Relaxed structures: MgBr2 on In2Se3-tet

In the stack, the two sheets are strained by up to about 3% to share a cell.

The stack (Br26In24Mg13Se36), relaxed in r2SCAN+rVV10:
99
Lattice="13.8785 0 0 6.9393 12.0191 0 0 0 27.3828" pbc="T T F"
Se 0 0 6.986
Se 6.94 0 6.985
Se 3.469 2.003 6.985
Se 10.41 2.003 6.985
Se 6.939 4.006 6.985
Se 13.878 4.006 6.986
Se 3.469 6.01 6.985
Se 10.409 6.01 6.985
Se 6.94 8.013 6.985
Se 13.878 8.013 6.985
Se 10.409 10.017 6.985
Se 17.349 10.016 6.985
In 4.627 0 8.313
In 11.565 0 8.313
In 1.157 2.003 8.313
In 8.096 2.003 8.312
In 4.626 4.006 8.312
In 11.565 4.006 8.313
In 8.096 6.01 8.312
In 15.035 6.01 8.313
In 4.626 8.013 8.312
In 11.566 8.013 8.313
In 8.096 10.016 8.313
In 15.035 10.016 8.313
Se 2.314 0 10.003
Se 9.251 -0.001 10.002
Se 5.781 2.002 9.999
Se 12.722 2.003 10.004
Se 9.253 4.005 9.998
Se 16.191 4.008 10.001
Se 5.783 6.011 9.996
Se 12.724 6.01 10.002
Se 9.255 8.012 9.999
Se 16.191 8.015 10.001
Se 5.784 10.017 10.001
Se 12.723 10.015 10.002
In 2.312 -0.001 12.513
In 5.777 1.997 12.507
In 12.723 2.003 12.514
In 9.256 4.002 12.507
In 16.189 4.008 12.51
In 5.782 6.013 12.504
In 12.726 6.009 12.511
In 9.259 8.012 12.508
In 16.19 8.019 12.51
In 12.722 10.014 12.511
In 19.662 10.02 12.511
In 16.189 12.017 12.511
Se 6.935 4.004 13.746
Se 0.003 0.001 13.773
Se 3.464 2.007 13.765
Se 10.406 1.997 13.767
Se 13.877 4.008 13.771
Se 10.412 6.002 13.76
Se 17.348 6.018 13.758
Se 6.947 8.013 13.755
Se 13.88 8.014 13.771
Se 10.412 10.014 13.769
Se 17.351 10.019 13.769
Se 13.873 12.017 13.767
Br 8.33 0.481 17.375
Br 4.59 1.396 17.372
Br 14.723 2.324 17.367
Br 10.988 3.258 17.374
Br 7.256 4.18 17.394
Br 3.515 5.088 17.376
Br 13.653 6.027 17.364
Br 9.911 6.963 17.374
Br 6.166 7.874 17.392
Br 16.322 8.793 17.37
Br 12.585 9.723 17.357
Br 8.842 10.651 17.368
Br 18.987 11.572 17.375
Mg 0.304 0.169 18.896
Mg 10.454 1.09 18.903
Mg 6.712 2.022 18.873
Mg 2.984 2.944 18.869
Mg 13.114 3.875 18.872
Mg 9.395 4.799 18.874
Mg 5.642 5.711 18.876
Mg 15.799 6.638 18.87
Mg 12.051 7.568 18.869
Mg 8.319 8.491 18.874
Mg 18.454 9.425 18.902
Mg 14.718 10.338 18.869
Mg 10.982 11.251 18.869
Br 2.45 0.786 20.365
Br 12.59 1.716 20.372
Br 8.851 2.637 20.372
Br 5.114 3.558 20.371
Br 15.254 4.485 20.362
Br 11.52 5.414 20.368
Br 7.786 6.335 20.368
Br 17.921 7.254 20.374
Br 14.188 8.182 20.361
Br 10.454 9.107 20.368
Br 6.718 10.033 20.373
Br 16.851 10.952 20.377
Br 13.12 11.878 20.363
